Relaxed structures from a DFT study of interstitial H at the coherent twin boundary on (111) in ZnSe (F-43m)

They can include metastable forms and reference structures, such as a clean host or a free molecule. Learned potentials proposed many of the starting structures, and made any amorphous part.

A guest at one site (HSe120Zn120, charge +1), relaxed in r2SCAN:
241
Lattice="12.0207 -6.9402 0 0 13.8803 0 0 0 32.7394" pbc="T T T"
Se 10.011 -3.473 2.425
Se 4.011 -0.007 2.43
Se 8.014 -0.006 2.434
Se 2.005 3.463 2.431
Se 6.02 3.467 2.425
Se 10.02 3.462 2.433
Se 0.003 6.928 2.434
Se 4.008 6.928 2.434
Se 8.017 6.934 2.434
Se 2.005 10.391 2.424
Se 6.011 10.402 2.433
Se -0.001 13.873 2.43
Zn 12.013 -4.627 3.216
Zn 6.014 -1.166 3.236
Zn 10.017 -1.163 3.237
Zn 4.019 2.313 3.216
Zn 8.017 2.306 3.238
Zn 2.005 5.774 3.245
Zn 6.014 5.777 3.237
Zn 10.017 5.774 3.236
Zn 0 9.241 3.234
Zn 4.01 9.241 3.234
Zn 8.014 9.246 3.238
Zn 2.005 12.705 3.201
Se 12.007 -4.627 5.686
Se 6.014 -1.166 5.705
Se 10.013 -1.165 5.702
Se 4.024 2.313 5.686
Se 8.016 2.308 5.702
Se 2.005 5.768 5.714
Se 6.018 5.775 5.702
Se 10.017 5.774 5.705
Se 0.002 9.231 5.7
Se 4.009 9.231 5.7
Se 8.016 9.248 5.702
Se 2.005 12.671 5.678
Zn 2.005 1.109 6.315
Zn 8.017 -2.323 6.526
Zn 12.011 -2.31 6.524
Zn 6.019 1.146 6.512
Zn 10.013 1.147 6.517
Zn 4.02 4.63 6.525
Zn 8.014 4.617 6.526
Zn 12.011 4.6 6.486
Zn 2.005 8.083 6.526
Zn 6.018 8.087 6.517
Zn 10.012 8.086 6.512
Zn 4.02 11.54 6.486
H 2.006 2.793 8.342
Se 2.005 1.426 8.882
Se 4.05 -2.324 8.971
Se 8.013 -2.31 8.992
Se 11.998 -2.28 9.001
Se 6.037 1.151 8.984
Se 10.007 1.162 8.983
Se 8.018 4.63 8.992
Se 11.981 4.617 8.971
Se 4.034 4.661 9.001
Se 2.005 8.102 8.992
Se 6.024 8.102 8.983
Se 9.994 8.091 8.984
Zn 8.004 -4.613 9.83
Zn 9.992 -1.131 9.832
Zn 8.027 2.327 9.83
Zn 12.003 2.279 9.822
Zn 2.005 5.794 9.833
Zn 6.039 5.809 9.832
Zn 4.028 9.219 9.822
Zn 11.867 -4.558 9.893
Zn 6.041 -1.142 9.851
Zn 4.164 2.382 9.893
Zn 9.99 5.798 9.851
Zn 2.005 12.163 10.011
Se 8.017 -4.624 12.275
Se 12.017 -4.619 12.303
Se 6.026 -1.161 12.283
Se 2.005 -1.14 12.312
Se 10.019 -1.149 12.276
Se 4.015 2.321 12.303
Se 8.014 2.316 12.275
Se 2.005 5.792 12.274
Se 6.012 5.791 12.276
Se 10.006 5.779 12.283
Se 0.003 9.26 12.27
Se 4.007 9.26 12.27
Zn 10.002 -3.455 13.12
Zn 4.053 0.006 13.114
Zn 8.025 0.009 13.113
Zn 2.005 3.492 13.112
Zn 6.029 3.486 13.12
Zn 10.017 3.462 13.11
Zn 0 6.945 13.105
Zn 4.01 6.945 13.105
Zn 8.006 6.949 13.113
Zn 11.978 6.946 13.114
Zn 2.005 10.39 13.136
Zn 6.014 10.402 13.11
Se 6.013 -3.47 15.55
Se 10.018 3.47 15.55
Se 0.001 6.944 15.547
Se 4.009 6.944 15.547
Se 10.017 -3.466 15.557
Se 0.002 0.001 15.55
Se 4.008 0.001 15.55
Se 8.015 0.003 15.553
Se 2.005 3.475 15.55
Se 6.014 3.474 15.557
Se 8.016 6.943 15.553
Se 2.005 10.41 15.564
Zn 10.017 -5.781 16.378
Zn 4.014 -2.313 16.379
Zn 8.013 -2.31 16.38
Zn 2.005 1.162 16.375
Zn 6.014 1.16 16.378
Zn 10.019 1.158 16.378
Zn 0.001 4.632 16.377
Zn 4.009 4.632 16.377
Zn 8.018 4.63 16.38
Zn 12.017 4.627 16.379
Zn 2.005 8.091 16.38
Zn 6.012 8.098 16.378
Se 10.02 -5.783 18.82
Se 4.009 -2.313 18.821
Se 8.015 -2.313 18.822
Se 2.005 1.157 18.817
Se 6.011 1.157 18.82
Se 10.019 1.157 18.82
Se 0.002 4.628 18.819
Se 4.008 4.628 18.819
Se 8.016 4.627 18.822
Se 2.005 8.097 18.821
Se 6.012 8.097 18.82
Se 0.001 11.568 18.821
Zn 8.015 -4.627 19.641
Zn 2.005 -1.156 19.64
Zn 6.012 -1.156 19.643
Zn 10.019 -1.157 19.642
Zn 0.002 2.315 19.64
Zn 4.008 2.314 19.64
Zn 8.015 2.313 19.641
Zn 2.005 5.783 19.643
Zn 6.012 5.783 19.642
Zn 10.019 5.784 19.643
Zn 0.001 9.253 19.642
Zn 4.009 9.253 19.642
Se 8.016 -4.628 22.087
Se 2.005 -1.158 22.086
Se 6.012 -1.158 22.088
Se 10.019 -1.158 22.087
Se 0.002 2.312 22.086
Se 4.008 2.312 22.086
Se 8.015 2.312 22.087
Se 2.005 5.782 22.088
Se 6.012 5.782 22.087
Se 10.019 5.782 22.088
Se 0.002 9.252 22.088
Se 4.008 9.252 22.088
Zn 6.012 -3.472 22.91
Zn 10.019 -3.472 22.91
Zn 0.002 -0.001 22.91
Zn 4.008 -0.001 22.91
Zn 8.016 -0.002 22.911
Zn 2.005 3.468 22.91
Zn 6.012 3.468 22.91
Zn 10.019 3.468 22.91
Zn 0.001 6.939 22.91
Zn 4.009 6.939 22.91
Zn 8.015 6.939 22.911
Zn 2.005 10.409 22.91
Se 10.019 -3.473 25.366
Se 4.008 -0.003 25.366
Se 8.016 -0.003 25.366
Se 2.005 3.467 25.366
Se 6.012 3.467 25.366
Se 10.019 3.467 25.366
Se 0.001 6.937 25.366
Se 4.009 6.937 25.366
Se 8.015 6.937 25.366
Se 2.005 10.407 25.366
Se 6.012 10.407 25.366
Se 0.002 13.877 25.366
Zn 6.012 -1.16 26.18
Zn 10.019 -1.16 26.182
Zn 0.002 2.31 26.181
Zn 4.009 2.31 26.181
Zn 8.016 2.31 26.182
Zn 2.005 5.78 26.18
Zn 6.012 5.78 26.182
Zn 10.019 5.78 26.18
Zn 0.002 9.25 26.182
Zn 4.009 9.25 26.182
Zn 8.015 9.25 26.182
Zn 2.005 12.72 26.181
Se 6.011 -1.161 28.634
Se 10.019 -1.161 28.635
Se 0.002 2.308 28.635
Se 4.009 2.308 28.635
Se 8.016 2.309 28.635
Se 2.005 5.778 28.633
Se 6.012 5.779 28.635
Se 10.019 5.779 28.634
Se 0.002 9.248 28.635
Se 4.009 9.248 28.635
Se 8.015 9.249 28.635
Se 2.005 12.719 28.635
Zn 8.014 -2.318 29.443
Zn 2.005 1.152 29.444
Zn 6.012 1.152 29.443
Zn 10.019 1.152 29.446
Zn 0.002 4.622 29.443
Zn 4.009 4.622 29.443
Zn 8.017 4.622 29.443
Zn 2.005 8.09 29.443
Zn 6.012 8.092 29.446
Zn 10.019 8.092 29.443
Zn 0.002 11.562 29.443
Zn 4.009 11.562 29.443
Se 8.013 -2.318 31.901
Se 10.02 1.15 31.905
Se 2.005 1.151 31.903
Se 6.013 1.151 31.902
Se 0.001 4.62 31.902
Se 4.009 4.62 31.902
Se 8.018 4.622 31.901
Se 2.005 8.086 31.901
Se 6.011 8.09 31.905
Se 10.018 8.091 31.902
Se 0.002 11.56 31.902
Se 4.009 11.56 31.902
Zn 10.016 -3.475 32.702
Zn 4.01 -0.006 32.705
Zn 8.015 -0.006 32.71
Zn 2.005 3.465 32.707
Zn 6.015 3.465 32.702
Zn 10.02 3.463 32.709
Zn 0.002 6.932 32.71
Zn 4.008 6.932 32.71
Zn 8.016 6.934 32.71
Zn 2.005 10.4 32.701
Zn 6.011 10.403 32.709
Zn 0.001 13.874 32.705

A guest at one site (HSe120Zn120, charge +1), relaxed in r2SCAN:
241
Lattice="12.0207 -6.9402 0 0 13.8803 0 0 0 32.7394" pbc="T T T"
Se 10.015 -3.471 2.433
Se 4.009 -0.034 2.416
Se 8.021 -0.006 2.434
Se 1.978 3.485 2.416
Se 6.023 3.475 2.404
Se 10.015 3.467 2.434
Se -0.001 6.939 2.432
Se 4.007 6.945 2.434
Se 8.013 6.936 2.435
Se 12.008 6.93 2.425
Se 2.004 10.404 2.433
Se 6.011 10.406 2.432
Zn 3.979 2.294 3.054
Zn 12.011 -4.646 3.21
Zn 6.03 -1.167 3.241
Zn 8.022 2.3 3.244
Zn 12.019 2.311 3.241
Zn 2.006 5.801 3.241
Zn 6.006 5.793 3.244
Zn 8.013 9.249 3.241
Zn 1.984 12.72 3.21
Zn 10.025 -1.161 3.253
Zn 10.006 5.774 3.253
Zn 4.01 9.258 3.253
H 5.4 3.115 5.124
Se 4.205 2.425 5.633
Se 8.014 -4.617 5.701
Se 11.994 -4.599 5.69
Se 6.019 -1.187 5.705
Se 10.025 -1.16 5.713
Se 8.052 2.309 5.715
Se 1.984 5.802 5.705
Se 6.028 5.815 5.716
Se 10.023 5.784 5.712
Se 0.011 9.245 5.701
Se 4.011 9.258 5.713
Se 2.017 12.682 5.69
Zn 12.004 4.591 6.543
Zn 9.981 8.096 6.543
Zn 8.034 -2.32 6.553
Zn 12.019 -2.286 6.581
Zn 6.151 1.05 6.616
Zn 10.051 1.146 6.551
Zn 8.024 4.63 6.558
Zn 3.987 4.797 6.617
Zn 2.01 8.114 6.553
Zn 6.021 8.128 6.551
Zn 4.032 11.548 6.581
Zn 1.527 0.879 6.734
Se 10.022 -5.784 8.997
Se 4.014 -2.313 9.02
Se 8.023 -2.314 9.004
Se 6.032 1.145 9.031
Se 2.004 1.154 9.045
Se 10.029 1.156 9.002
Se 0.006 4.628 9.02
Se 4.01 4.647 9.031
Se 8.019 4.627 9.006
Se 2.01 8.101 9.004
Se 6.018 8.104 9.002
Se 0.004 11.567 8.997
Zn 8.02 -4.624 9.837
Zn 10.018 -1.152 9.842
Zn 4.047 2.334 9.826
Zn 8.042 2.32 9.846
Zn 6.032 5.8 9.846
Zn 10.022 5.784 9.835
Zn 4.014 9.247 9.842
Zn 0.008 9.253 9.837
Zn 11.997 -4.615 9.862
Zn 6.024 -1.177 9.857
Zn 1.995 5.801 9.857
Zn 2.005 12.693 9.862
Se 8.019 -4.628 12.278
Se 6.017 -1.16 12.291
Se 10.021 -1.156 12.282
Se 0 2.313 12.293
Se 4.007 2.311 12.265
Se 8.02 2.313 12.283
Se 2.006 5.787 12.291
Se 6.015 5.785 12.283
Se 10.021 5.783 12.276
Se 0.004 9.254 12.278
Se 4.012 9.253 12.282
Se 2.005 12.72 12.293
Zn 10.015 -3.467 13.112
Zn 4.013 -0.002 13.105
Zn 8.021 0 13.111
Zn 2.007 3.472 13.105
Zn 6.013 3.469 13.101
Zn 10.023 3.471 13.107
Zn 0 6.944 13.111
Zn 4.013 6.942 13.111
Zn 8.02 6.94 13.107
Zn 12.018 6.936 13.112
Zn 2.007 10.402 13.112
Zn 6.016 10.404 13.111
Se 4.01 0.001 15.548
Se 2.008 3.468 15.547
Se 6.012 3.468 15.544
Se 10.021 3.47 15.549
Se 8.017 6.939 15.55
Se 6.015 -3.472 15.552
Se 10.02 -3.471 15.553
Se 0.002 -0.002 15.553
Se 8.018 0 15.552
Se 0.003 6.941 15.552
Se 4.011 6.939 15.552
Se 2.007 10.408 15.553
Zn 10.019 -5.784 16.373
Zn 4.011 -2.314 16.37
Zn 8.017 -2.314 16.374
Zn 2.006 1.156 16.371
Zn 6.014 1.156 16.371
Zn 10.021 1.157 16.374
Zn 0.004 4.626 16.37
Zn 4.011 4.626 16.371
Zn 8.016 4.625 16.368
Zn 2.007 8.095 16.374
Zn 6.015 8.095 16.374
Zn 0.003 11.565 16.373
Se 10.02 -5.785 18.819
Se 4.01 -2.314 18.817
Se 8.017 -2.314 18.82
Se 2.006 1.155 18.817
Se 6.013 1.156 18.817
Se 10.02 1.156 18.819
Se 0.004 4.625 18.817
Se 4.01 4.625 18.817
Se 8.016 4.625 18.815
Se 2.007 8.095 18.82
Se 6.014 8.096 18.819
Se 0.003 11.565 18.819
Zn 8.017 -4.628 19.636
Zn 2.006 -1.158 19.635
Zn 6.013 -1.157 19.635
Zn 10.021 -1.158 19.635
Zn 0.003 2.312 19.635
Zn 4.01 2.312 19.635
Zn 8.016 2.313 19.635
Zn 2.007 5.782 19.635
Zn 6.013 5.782 19.635
Zn 10.019 5.782 19.634
Zn 0.003 9.252 19.636
Zn 4.01 9.253 19.635
Se 8.016 -4.628 22.086
Se 2.006 -1.158 22.085
Se 6.012 -1.158 22.085
Se 10.02 -1.158 22.085
Se 0.002 2.312 22.085
Se 4.009 2.312 22.085
Se 8.016 2.312 22.085
Se 2.006 5.782 22.085
Se 6.013 5.782 22.085
Se 10.019 5.782 22.084
Se 0.003 9.252 22.086
Se 4.009 9.252 22.085
Zn 6.013 -3.471 22.904
Zn 10.02 -3.472 22.904
Zn 0.002 -0.002 22.902
Zn 4.009 -0.001 22.904
Zn 8.016 -0.001 22.902
Zn 2.006 3.468 22.904
Zn 6.013 3.468 22.904
Zn 10.02 3.468 22.904
Zn 0.003 6.939 22.904
Zn 4.009 6.939 22.902
Zn 8.016 6.939 22.904
Zn 2.006 10.409 22.904
Se 6.012 -3.472 25.364
Se 10.019 -3.472 25.364
Se 0.003 -0.001 25.362
Se 4.009 -0.002 25.364
Se 8.015 -0.001 25.362
Se 2.006 3.468 25.364
Se 6.012 3.468 25.364
Se 10.02 3.468 25.364
Se 0.002 6.938 25.364
Se 4.009 6.938 25.362
Se 8.016 6.939 25.364
Se 2.006 10.408 25.364
Zn 8.016 -4.628 26.175
Zn 2.005 -1.158 26.174
Zn 6.013 -1.159 26.174
Zn 10.018 -1.158 26.174
Zn 0.002 2.312 26.174
Zn 4.009 2.312 26.174
Zn 8.016 2.312 26.173
Zn 2.005 5.782 26.174
Zn 6.012 5.782 26.173
Zn 10.021 5.783 26.172
Zn 0.002 9.252 26.175
Zn 4.009 9.251 26.174
Se 8.015 -4.628 28.633
Se 6.012 -1.16 28.631
Se 10.016 -1.157 28.631
Se 0.001 2.312 28.632
Se 4.009 2.312 28.633
Se 8.016 2.312 28.631
Se 2.004 5.782 28.631
Se 6.013 5.782 28.631
Se 10.022 5.784 28.63
Se 4.009 9.249 28.631
Se 0.002 9.251 28.633
Se 2.005 12.721 28.632
Zn 10.018 -5.784 29.438
Zn 8.015 -2.315 29.439
Zn 2.005 1.155 29.435
Zn 6.013 1.154 29.434
Zn 10.019 1.155 29.439
Zn -0.001 4.626 29.432
Zn 4.008 4.626 29.434
Zn 8.019 4.627 29.43
Zn 2.005 8.095 29.439
Zn 6.012 8.095 29.439
Zn 0.002 11.564 29.438
Zn 4.009 11.562 29.432
Se 10.017 -5.784 31.901
Se 8.014 -2.315 31.902
Se 12.015 -2.311 31.895
Se 2.004 1.154 31.9
Se 6.014 1.153 31.898
Se 10.018 1.155 31.902
Se 4.008 4.627 31.898
Se 8.026 4.631 31.891
Se 2.004 8.094 31.902
Se 6.012 8.094 31.902
Se 0.002 11.562 31.901
Se 4.008 11.557 31.894
Zn 10.017 -3.471 32.706
Zn 4.009 -0.012 32.682
Zn 8.017 -0.004 32.707
Zn 1.997 3.474 32.682
Zn 6.024 3.475 32.673
Zn 10.02 3.467 32.708
Zn 0 6.94 32.707
Zn 4.008 6.941 32.707
Zn 8.015 6.939 32.709
Zn 12.018 6.936 32.694
Zn 2.005 10.406 32.706
Zn 6.013 10.406 32.707

A guest at one site (HSe120Zn120, charge +1), relaxed in r2SCAN:
241
Lattice="12.0207 -6.9402 0 0 13.8803 0 0 0 32.7394" pbc="T T T"
Se 6.011 -3.47 2.437
Se 10.018 -3.471 2.438
Se 0.001 0 2.438
Se 4.008 0 2.438
Se 8.015 0 2.433
Se 2.005 3.47 2.438
Se 6.011 3.47 2.437
Se 10.018 3.47 2.438
Se 0.001 6.94 2.437
Se 4.008 6.94 2.433
Se 8.015 6.94 2.438
Se 2.004 10.41 2.438
Zn 8.014 -4.627 3.244
Zn 2.005 -1.157 3.243
Zn 6.013 -1.156 3.24
Zn 10.017 -1.156 3.24
Zn 0.001 2.313 3.243
Zn 4.008 2.314 3.244
Zn 8.015 2.312 3.24
Zn 2.006 5.784 3.24
Zn 6.01 5.784 3.24
Zn 10.018 5.783 3.243
Zn 0.001 9.253 3.244
Zn 4.008 9.252 3.24
Se 8.013 -4.626 5.705
Se 2.006 -1.157 5.705
Se 6.015 -1.155 5.7
Se 10.015 -1.154 5.7
Se 0.001 2.315 5.705
Se 4.009 2.314 5.705
Se 8.014 2.309 5.7
Se 2.007 5.786 5.7
Se 6.008 5.785 5.7
Se 10.017 5.783 5.705
Se 4.008 9.25 5.7
Se 0.001 9.252 5.705
Zn 10.016 -5.782 6.508
Zn 4.014 -2.317 6.498
Zn 8.015 -2.312 6.515
Zn 2.006 1.158 6.508
Zn 6.012 1.156 6.515
Zn 10.017 1.157 6.515
Zn 0.001 4.634 6.498
Zn 4.007 4.628 6.515
Zn 8.008 4.623 6.498
Zn 2.006 8.097 6.515
Zn 6.011 8.096 6.515
Zn 0.001 11.565 6.508
Se 10.018 -5.783 8.983
Se 4.032 -2.327 8.968
Se 8.016 -2.311 8.985
Se 2.005 1.157 8.983
Se 6.012 1.154 8.985
Se 10.015 1.157 8.985
Se 4.006 4.629 8.985
Se 7.991 4.613 8.967
Se 0.001 4.654 8.968
Se 2.007 8.098 8.985
Se 6.011 8.094 8.985
Se 0.001 11.566 8.983
Zn 2.038 -1.176 9.738
Zn 0.001 2.352 9.738
Zn 9.984 5.764 9.737
Zn 8.009 -4.624 9.785
Zn 6.017 -1.154 9.8
Zn 10.013 -1.153 9.8
Zn 4.013 2.317 9.785
Zn 8.014 2.307 9.8
Zn 2.01 5.787 9.8
Zn 6.005 5.786 9.8
Zn 0.001 9.247 9.785
Zn 4.008 9.247 9.8
Se 2.054 -1.185 12.228
Se 4.025 2.324 12.25
Se 0 2.371 12.228
Se 9.968 5.755 12.227
Se 0.001 9.234 12.25
Se 7.997 -4.617 12.25
Se 6.009 -1.154 12.262
Se 10.016 -1.159 12.262
Se 8.018 2.314 12.262
Se 2.005 5.781 12.262
Se 6.013 5.786 12.262
Se 4.004 9.254 12.262
Zn 0.001 0 12.354
Zn 5.996 -3.461 13.09
Zn 9.973 -3.463 13.083
Zn 4.035 0.036 13.083
Zn 8.014 0 13.084
Zn 10.035 3.428 13.083
Zn 2.049 3.476 13.083
Zn 6.026 3.479 13.09
Zn 0 6.923 13.09
Zn 4.007 6.94 13.084
Zn 7.986 6.976 13.083
Zn 1.987 10.368 13.083
H 0 -0.001 14.454
Se 6.01 -3.469 15.541
Se 10.017 -3.459 15.537
Se 4.018 -0.005 15.537
Se 8.015 0 15.537
Se 2.006 3.481 15.536
Se 6.012 3.471 15.541
Se 10.009 3.463 15.537
Se 0.001 6.939 15.541
Se 4.008 6.94 15.537
Se 8.004 6.935 15.537
Se 2.014 10.403 15.536
Se 0.001 0 15.927
Zn 4.015 -2.318 16.381
Zn 8.004 -2.304 16.373
Zn 10.015 1.142 16.372
Zn 6.025 1.161 16.373
Zn 0.001 4.635 16.381
Zn 4.019 4.636 16.372
Zn 8.008 4.622 16.381
Zn 2.007 8.083 16.372
Zn 5.998 8.101 16.373
Zn 9.88 -5.704 16.452
Zn 2.143 1.237 16.453
Zn 0.001 11.407 16.452
Se 4.011 -2.315 18.821
Se 8.013 -2.313 18.818
Se 6.013 1.157 18.818
Se 10.018 1.155 18.818
Se 0.001 4.63 18.821
Se 4.009 4.627 18.818
Se 8.012 4.625 18.821
Se 2.005 8.095 18.818
Se 6.01 8.097 18.818
Se 10.004 -5.776 18.872
Se 2.019 1.165 18.872
Se 0.001 11.55 18.872
Zn 6.014 -1.154 19.649
Zn 10.014 -1.157 19.649
Zn 8.016 2.309 19.649
Zn 2.009 5.783 19.649
Zn 6.009 5.786 19.649
Zn 4.006 9.249 19.649
Zn 7.989 -4.612 19.674
Zn 2.021 -1.167 19.668
Zn 0.001 2.332 19.668
Zn 4.034 2.328 19.674
Zn 10.002 5.774 19.668
Zn 0.001 9.223 19.674
Se 8.008 -4.623 22.109
Se 2.006 -1.158 22.105
Se 6.011 -1.156 22.092
Se 10.017 -1.158 22.092
Se 0.001 2.315 22.105
Se 4.015 2.317 22.109
Se 8.016 2.313 22.092
Se 2.005 5.782 22.092
Se 6.011 5.784 22.092
Se 10.016 5.782 22.105
Se 0.001 9.245 22.109
Se 4.007 9.253 22.092
Zn 6.004 -3.466 22.929
Zn 10.015 -3.467 22.928
Zn 0.001 0 22.929
Zn 4.012 0 22.928
Zn 8.015 0 22.923
Zn 2.007 3.473 22.928
Zn 6.019 3.474 22.93
Zn 10.016 3.465 22.928
Zn 0.001 6.931 22.929
Zn 4.008 6.94 22.923
Zn 8.01 6.94 22.928
Zn 2.006 10.406 22.928
Se 6.009 -3.469 25.378
Se 10.018 -3.47 25.377
Se 0.001 -0.001 25.377
Se 4.009 0 25.377
Se 8.015 0 25.373
Se 2.005 3.47 25.377
Se 6.014 3.471 25.378
Se 10.018 3.469 25.377
Se 0.001 6.937 25.378
Se 4.008 6.94 25.373
Se 8.014 6.94 25.377
Se 2.004 10.409 25.377
Zn 8.013 -4.626 26.196
Zn 2.005 -1.158 26.197
Zn 6.012 -1.156 26.198
Zn 10.017 -1.157 26.198
Zn 0.001 2.314 26.197
Zn 4.009 2.314 26.196
Zn 8.016 2.312 26.198
Zn 2.006 5.783 26.198
Zn 6.011 5.784 26.198
Zn 10.018 5.783 26.197
Zn 0.001 9.251 26.196
Zn 4.007 9.252 26.198
Se 8.015 -4.627 28.643
Se 2.004 -1.157 28.644
Se 6.012 -1.157 28.644
Se 10.018 -1.157 28.644
Se 0.001 2.313 28.644
Se 4.008 2.313 28.643
Se 8.015 2.313 28.644
Se 2.005 5.783 28.644
Se 6.011 5.783 28.644
Se 10.018 5.783 28.644
Se 0.001 9.253 28.643
Se 4.008 9.253 28.644
Zn 10.018 -5.784 29.458
Zn 4.008 -2.314 29.458
Zn 8.015 -2.314 29.458
Zn 2.005 1.156 29.458
Zn 6.011 1.157 29.458
Zn 10.019 1.157 29.458
Zn 0.001 4.627 29.458
Zn 4.008 4.626 29.458
Zn 8.015 4.626 29.458
Zn 2.004 8.097 29.458
Zn 6.012 8.097 29.458
Zn 0.001 11.566 29.458
Se 10.018 -5.784 31.91
Se 4.008 -2.314 31.91
Se 8.015 -2.314 31.91
Se 2.004 1.156 31.91
Se 6.011 1.157 31.91
Se 10.019 1.157 31.91
Se 0.001 4.627 31.91
Se 4.008 4.626 31.91
Se 8.015 4.627 31.91
Se 2.004 8.097 31.91
Se 6.012 8.097 31.91
Se 0.001 11.567 31.91
Zn 6.011 -3.47 32.72
Zn 10.018 -3.471 32.721
Zn 0.001 0 32.721
Zn 4.008 0 32.721
Zn 8.015 0 32.717
Zn 2.004 3.47 32.721
Zn 6.011 3.47 32.72
Zn 10.018 3.47 32.721
Zn 0.001 6.94 32.72
Zn 4.008 6.94 32.717
Zn 8.015 6.94 32.721
Zn 2.004 10.41 32.721
